Relaxed structures: amorphous Si81Ca19 oxynitride with 38% N

A learned potential made each cell by melting and quenching, and DFT then relaxed it at 0 K.

A cell of the glass, with its volume free (Ca7N22O36Si31), relaxed in r2SCAN+rVV10:
96
Lattice="10.7625 0 0 0 10.7625 0 0 0 10.7625" pbc="T T T"
O 8.463 2.833 0.219
O 3.603 6.265 0.264
N 3.122 9.955 0.325
Ca 3.232 2.718 0.416
Si 5.087 6.72 0.71
Ca 1.107 8.8 0.738
O 5.166 3.51 0.885
O 5.12 8.273 1.039
O 10.087 4.301 1.542
Si 0.754 5.101 1.504
Si 3.996 9.383 1.597
Si 9.286 10.127 1.611
Si 8.627 3.593 1.681
O 7.472 4.723 1.705
O 10.193 0.675 1.911
O 7.711 10.21 1.905
Si 5.894 4.39 1.952
N 0.653 6.699 1.992
O 5.231 5.911 2.125
O 2.654 1.734 2.314
N 2.051 4.39 2.319
O 5.083 10.428 2.346
O 10.07 8.935 2.382
N 2.929 8.793 2.78
N 8.505 2.545 2.997
Si 6.536 10.05 3.038
Si 1.91 2.936 3.072
Ca 2.854 6.404 3.124
Si 10.463 7.487 3.151
Si 9.966 1.591 3.255
O 0.38 2.644 3.476
O 5.816 3.791 3.46
N 9.08 6.735 3.751
Ca 3.717 0.763 3.979
N 6.626 8.649 3.993
O 0.908 7.957 4.326
Si 2.153 9.1 4.255
N 6.701 0.401 4.363
Si 7.917 1.656 4.457
Si 7.707 7.374 4.484
N 9.402 0.86 4.629
O 2.616 2.933 4.558
O 1.573 10.539 4.632
Si 6.255 4.073 4.975
Ca 9.447 4.851 5.146
N 6.795 5.769 5.327
O 3.44 8.974 5.431
Si 7.065 9.742 5.512
N 7.513 2.999 5.555
N 4.899 3.362 5.8
Si 3.227 3.716 5.796
O 2.834 5.306 5.819
N 8.204 8.426 5.799
Ca 10.452 10.425 6.145
O 3.914 0.625 6.374
O 7.984 0.062 6.687
O 10.701 3.989 6.732
Si 4.146 9.729 6.718
O 9.742 6.519 6.83
N 5.837 9.686 6.784
Si 4.57 2.05 6.955
Si 6.341 5.92 7.011
O 2.115 7.399 7.144
Si 3.197 6.174 7.18
O 4.781 6.436 7.161
Si 8.691 7.657 7.198
N 3.034 2.878 7.255
Si 7.182 2.917 7.282
N 0.465 1.428 7.548
N 6.04 1.667 7.742
Si 10.295 2.793 7.719
O 6.528 4.4 7.658
Si 6.752 0.038 7.757
Si 1.99 1.797 8.004
N 7.324 6.912 7.986
N 8.594 2.741 8.164
O 9.335 8.77 8.268
N 3.503 9.356 8.258
Ca 0.17 5.627 8.369
Si 2.05 8.418 8.487
O 2.842 5.359 8.57
O 1.28 9.788 9.05
O 7.304 10.222 9.202
N 2.883 1.3 9.279
O 10.546 3.493 9.279
Si 2.84 10.427 9.547
Si 8.933 3.566 9.64
Si 7.523 6.467 9.623
Si 8.532 9.223 9.632
O 8.582 5.195 9.69
N 1.503 7.366 9.663
Si 2.381 6.031 10.029
O 8.13 7.799 10.337
O 6.113 6.179 10.353
O 1.352 4.954 10.678
O 9.503 9.887 10.757

A cell of the glass, with its volume free (Ca8N24O38Si33), relaxed in r2SCAN+rVV10:
103
Lattice="10.7173 0 0 0 10.7173 0 0 0 10.7173" pbc="T T T"
O 8.332 6.478 0.029
N 6.709 10.025 0.092
O 2.7 7.32 0.187
O 2.967 0.278 0.36
Si 6.552 1.036 0.438
Si 3.692 1.735 0.39
Si 8.417 10.256 0.353
Si 9.489 7.411 0.723
Si 5.89 8.667 0.686
Si 2.775 9.165 0.669
O 4.361 9.038 0.989
O 6.849 4.742 1.051
O 9.091 8.977 1.095
N 5.186 1.618 1.224
Ca 3.082 5.344 1.173
O 2.796 2.75 1.398
O 7.943 0.723 1.551
O 10.168 3.832 1.665
O 0.809 1.159 1.929
O 1.874 9.11 2.056
O 9.561 6.719 2.197
O 6.462 8.301 2.241
O 4.954 6.065 2.374
Si 6.141 4.789 2.511
Ca 9.504 1.887 2.733
Si 1.944 2.018 2.67
O 1.307 5.581 2.832
Si 4.953 2.043 2.864
Si 0.144 4.41 2.964
Si 5.933 7.1 3.225
N 5.394 3.564 3.341
N 7.105 5.875 3.432
N 3.392 1.534 3.496
Si 8.732 6.246 3.521
Ca 7.809 9.812 3.573
N 1.08 3.151 3.685
Si 1.992 8.905 3.714
O 5.673 0.787 3.781
O 3.619 9.593 3.92
N 2.895 7.344 4.032
N 9.65 4.94 4.103
O 9.606 0.342 4.262
Si 1.519 6.406 4.287
N 0.548 7.804 4.317
Si 4.149 0.29 4.372
O 8.644 7.548 4.535
O 8.121 2.713 4.558
O 5.495 7.724 4.638
O 1.321 10.148 4.654
Si 9.011 3.822 5.274
Si 3.992 7.619 5.26
Si 1.247 3.472 5.375
Si 10.002 7.923 5.407
Si 10.613 10.554 5.403
N 1.464 5.256 5.622
O 7.082 10.002 5.577
Ca 6.726 1.459 5.834
Ca 4.279 3.95 5.752
O 4.512 0.367 5.994
N 2.439 2.544 6.098
N 10.399 3.176 6.057
O 3.948 6.201 6.132
N 9.646 9.344 6.237
O 3.581 8.717 6.395
O 8.138 4.554 6.492
O 10.26 6.846 6.609
O 0.418 0.705 6.676
Si 7.991 9.641 6.855
Si 1.785 1.442 7.17
Si 0.79 5.905 7.156
Si 3.964 10.068 7.206
O 8 0.488 7.548
N 5.937 3.373 7.567
Si 10.468 3.304 7.743
O 2.731 0.24 7.783
Si 3.521 6.229 7.762
Si 7.475 3.959 7.864
N 7.381 8.435 7.869
N 3.441 4.543 8.124
N 1.932 6.864 8.145
N 10.647 4.891 8.179
O 4.823 7.043 8.21
O 8.879 2.813 8.309
O 4.971 9.61 8.394
N 1.108 2.44 8.504
Ca 8.972 6.916 8.469
Si 5.901 8.202 8.646
Si 4.849 3.724 8.87
Si 8.258 1.249 8.99
O 7.613 5.098 9.023
Si 2.343 3.593 9.146
N 3.734 2.6 9.631
N 6.994 1.916 9.835
Si 1.518 7.549 9.768
N 9.324 0.291 9.892
O 5.315 4.872 9.946
O 1.755 9.213 9.993
O 1.725 4.472 10.331
N 10.675 7.172 10.278
N 6.119 7.442 10.263
Ca 0.821 0.584 10.36
Si 6.732 5.734 10.4
Ca 10.212 4.779 10.45

A cell of the glass, with its volume free (Ca7N22O36Si31), relaxed in r2SCAN+rVV10:
96
Lattice="10.7624 0 0 0 10.7624 0 0 0 10.7624" pbc="T T T"
Si 5.164 1.517 0.24
O 4.819 3.091 0.155
Si 5.062 7.223 0.189
N 4.002 0.245 0.449
O 10.47 0.437 0.603
O 7.741 3.637 1.047
Ca 1.04 9.262 1.123
N 6.635 1.359 1.191
O 8.313 7.913 1.34
O 2.375 3.081 1.542
O 4.865 7.091 1.793
Si 3.823 10.596 2.12
Si 9.765 0.546 2.173
O 9.108 2.028 2.34
Si 7.451 2.534 2.314
O 0.132 7.259 2.284
N 2.949 9.201 2.397
Si 9.225 7.244 2.461
O 5.328 10.242 2.624
O 8.84 5.703 2.671
N 8.452 10.304 2.652
Si 3.812 7.826 2.804
O 0.307 0.012 2.905
Si 2.814 2.694 2.99
O 3.21 1.062 3.057
O 2.68 6.642 3.072
Si 6.794 10.714 3.076
O 4.131 3.523 3.51
N 6.963 3.824 3.505
O 6.929 1.472 3.641
Si 1.132 6.859 3.596
Si 8.301 4.787 3.896
O 9.059 7.99 3.918
O 1.513 2.909 4.005
Si 8.612 9.55 4.214
O 9.546 3.741 4.276
O 4.566 8.004 4.261
Si 5.455 3.862 4.432
N 6.92 9.676 4.491
Ca 1.628 10.228 4.528
Si 0.403 3.945 4.634
N 0.75 5.559 4.573
O 1.139 8.08 4.65
N 5.359 5.352 5.183
O 8.05 5.814 5.162
Si 5.625 8.872 5.205
Ca 8.558 1.696 5.347
O 9.523 10.263 5.314
Ca 3.268 6.2 5.412
O 5.26 2.766 5.686
Ca 10.115 7.215 5.847
O 4.599 9.911 5.947
Si 6.589 6.122 5.97
O 0.308 3.334 6.172
O 6.302 7.728 6.157
N 2.075 10.49 6.878
O 7.879 2.868 6.994
N 2.986 3.894 7.049
Si 4.437 2.868 7.088
Si 3.75 10.522 7.211
Si 1.34 3.362 7.406
O 4.112 1.327 7.476
N 7.011 5.568 7.523
Si 7.062 3.873 7.848
N 3.098 6.782 7.752
Si 1.081 0.504 7.925
O 10.585 7.639 7.876
Si 2.718 5.238 8.193
N 5.427 3.557 8.34
O 1.086 4.793 8.315
N 1.137 2.061 8.419
N 4.17 9.486 8.562
N 10.581 10.434 8.702
Si 3.18 8.076 8.834
Si 0.19 8.737 8.961
Si 7.074 6.023 9.164
O 1.79 8.823 9.228
O 7.833 4.328 9.353
N 5.883 0.691 9.624
Ca 10.13 6.13 9.576
N 8.071 7.223 9.566
O 3.247 4.656 9.652
Si 4.846 4.28 9.809
N 8.661 1.776 9.941
Si 9.615 0.316 9.963
Si 5.005 10.008 9.972
N 5.665 5.78 10.149
O 3.585 7.543 10.343
N 8.257 10.087 10.31
O 10.452 8.256 10.412
Si 7.347 0.767 10.453
Ca 1.378 3.196 10.506
Si 8.69 3.402 10.534
O 10.118 4.1 10.592
Si 7.744 8.473 10.629
N 5.966 8.671 10.63

A cell of the glass, with its volume free (Ca7N22O36Si31), relaxed in r2SCAN+rVV10:
96
Lattice="10.6671 0 0 0 10.6671 0 0 0 10.6671" pbc="T T T"
Si 9.45 7.65 0.037
O 0.388 7.728 0.175
Si 5.338 2.687 0.383
O 4.799 4.282 0.46
N 2.77 9.964 0.54
O 0.381 3.525 0.644
O 8.838 6.195 0.569
O 5.057 8.335 0.828
N 4.154 1.624 0.953
O 1.761 5.76 0.97
Si 9.213 10.268 1.008
O 6.773 2.648 1.112
O 8.763 8.693 1.078
O 0.142 10.374 1.293
Si 1.263 4.394 1.66
Si 1.67 10.207 1.813
Si 4.216 4.717 2.043
O 6.753 7.014 2.016
Si 8.12 6.127 2.135
O 1.875 1.129 2.196
N 2.774 3.749 2.212
O 8.458 0.223 2.305
Si 3.176 2.073 2.381
O 7.813 4.572 2.374
N 4.197 6.314 2.44
Si 5.22 7.653 2.357
Si 6.829 3.309 2.634
O 5.301 3.835 2.9
O 0.303 4.853 2.91
O 1.74 9.111 2.939
N 9.032 6.837 3.318
O 9.835 2.197 3.45
Ca 7.804 8.836 3.49
N 5.358 8.828 3.591
Si 8.508 1.193 3.676
N 7.2 2.222 3.799
Si 10.452 6.151 3.799
O 3.555 1.883 4.016
N 0.948 7.06 4.48
Si 1.378 8.722 4.528
Si 10.385 3.13 4.649
Ca 3.079 6.267 4.573
O 1.31 3.211 4.701
N 8.307 0.065 4.94
O 9.742 4.741 4.997
Si 4.547 8.834 5.091
Si 2.814 2.804 5.213
N 2.917 8.795 5.298
N 0.367 9.853 5.261
Ca 6.174 1.224 5.5
N 3.689 4.154 5.626
O 5.127 7.345 5.657
O 9.846 2.281 5.928
Si 9.522 10.053 5.902
Si 9.041 5.375 6.428
O 5.15 9.866 6.442
O 2.523 1.86 6.575
N 7.346 5.842 6.606
O 8.855 8.625 6.552
Si 5.931 6.862 6.924
O 2.465 6.089 6.975
O 6.309 3.037 7.127
Si 3.54 4.828 7.135
N 10.15 6.356 7.139
Ca 1.946 10.123 7.056
O 8.978 4.094 7.408
O 9.649 0.078 7.471
Si 9.714 2.603 7.498
Si 6.486 4.638 7.478
N 5.057 5.543 7.669
Si 1.121 6.679 7.681
Si 9.825 7.968 7.699
N 0.805 8.313 7.931
Si 2.116 2.462 8.126
O 5.996 8 8.107
Si 5.605 9.623 8.072
O 6.995 10.47 8.176
N 0.456 2.781 8.337
O 3.048 3.816 8.306
N 8.393 2 8.455
Si 8.507 0.305 8.657
Si 6.921 2.705 8.68
O 7.019 4.337 9.051
O 8.982 7.832 9.149
N 2.494 1.271 9.219
O 1.074 5.862 9.156
N 4.51 9.951 9.368
O 5.694 2.13 9.54
Ca 9.922 4.577 9.67
N 3.155 7.372 9.944
Ca 5.227 6.275 10.107
N 9.067 0.151 10.166
Si 3.542 0.555 10.273
Ca 0.46 1.495 10.42
Si 1.679 6.784 10.403
Si 3.794 8.786 10.524

A cell of the glass, with its volume free (Ca7N22O36Si31), relaxed in r2SCAN+rVV10:
96
Lattice="11.1805 0 0 0 11.1805 0 0 0 11.1805" pbc="T T T"
Si 0.123 2.35 0.098
O 1.751 7.417 0.12
O 8.821 0.107 0.211
N 10.867 9.257 0.432
Si 3.085 2.251 0.518
N 9.718 2.757 0.742
O 7.055 1.977 0.895
Si 8.546 1.452 1.085
N 1.492 2.546 1.113
O 4.358 2.007 1.421
Si 4.772 6.617 1.46
O 5.232 8.175 1.512
N 5.939 5.447 1.697
O 6.054 10.629 1.872
Si 9.535 3.849 2.105
O 9.876 5.445 2.105
O 3.414 6.722 2.403
Si 5.983 9.184 2.56
O 8.703 1.054 2.67
Si 1.35 2.996 2.696
O 7.969 3.853 2.748
O 7.505 8.469 2.723
Ca 0.066 8.811 2.67
Ca 5.997 1.405 2.937
N 10.868 3.261 3.085
N 2.547 4.169 3.103
Si 6.664 4.906 3.07
Si 2.364 5.879 3.306
N 0.873 6.544 3.403
O 1.786 1.679 3.57
Si 10.505 6.005 3.558
O 9.599 7.37 3.827
O 5.442 4.074 3.946
Si 7.972 7.55 3.968
O 7.285 6.064 4.075
Si 9.104 0.586 4.194
N 5.383 9.27 4.176
N 10.398 10.697 4.199
Si 3.817 4.195 4.315
Si 10.443 3.36 4.726
O 3.388 5.77 4.728
O 1.375 9.166 4.651
O 10.083 4.973 4.814
N 7.645 11.149 4.898
Si 1.946 2.055 5.111
N 9.304 2.123 5.084
Ca 3.401 8.369 5.166
Si 6.656 9.666 5.224
Si 0.184 9.983 5.305
O 5.613 1.628 5.406
N 3.377 2.929 5.396
O 7.658 8.356 5.355
O 0.676 3.021 5.555
O 1.774 0.604 5.853
Si 6.782 0.743 6.155
Si 4.511 2.303 6.486
N 6.129 10.419 6.707
Si 9.003 2.256 6.776
N 10.983 9.729 6.923
O 9.54 3.716 7.179
Si 2.507 0.149 7.264
N 7.468 1.827 7.295
O 5.334 3.418 7.305
N 4.002 0.953 7.375
N 3.194 9.741 7.356
O 10.099 1.225 7.468
Ca 8.401 5.617 7.636
Si 4.797 10.585 7.735
Ca 0.389 2.953 7.835
O 9.24 7.589 7.812
Si 10.843 11.069 7.992
O 2.478 3.358 8.128
Si 10.306 8.658 8.244
N 1.26 0.532 8.383
Si 6.504 2.888 8.366
O 7.21 4.216 8.942
O 3.367 7.641 9.147
Si 3.366 9.256 9.097
N 9.987 10.164 9.142
O 0.265 7.929 9.18
N 4.838 10.051 9.32
O 5.868 2.042 9.554
Si 2.277 3.9 9.584
O 2.094 5.481 9.644
O 0.704 3.319 10.038
Si 1.624 0.203 10.057
N 2.037 9.745 10.105
Si 2.859 6.691 10.35
O 2.906 1.013 10.635
Si 0.834 8.579 10.59
O 3.409 3.53 10.708
N 0.145 0.713 10.789
Si 10.171 10.564 10.817
Ca 5.613 0.312 10.978
Ca 5.904 3.784 11.101
O 4.176 6.237 11.155
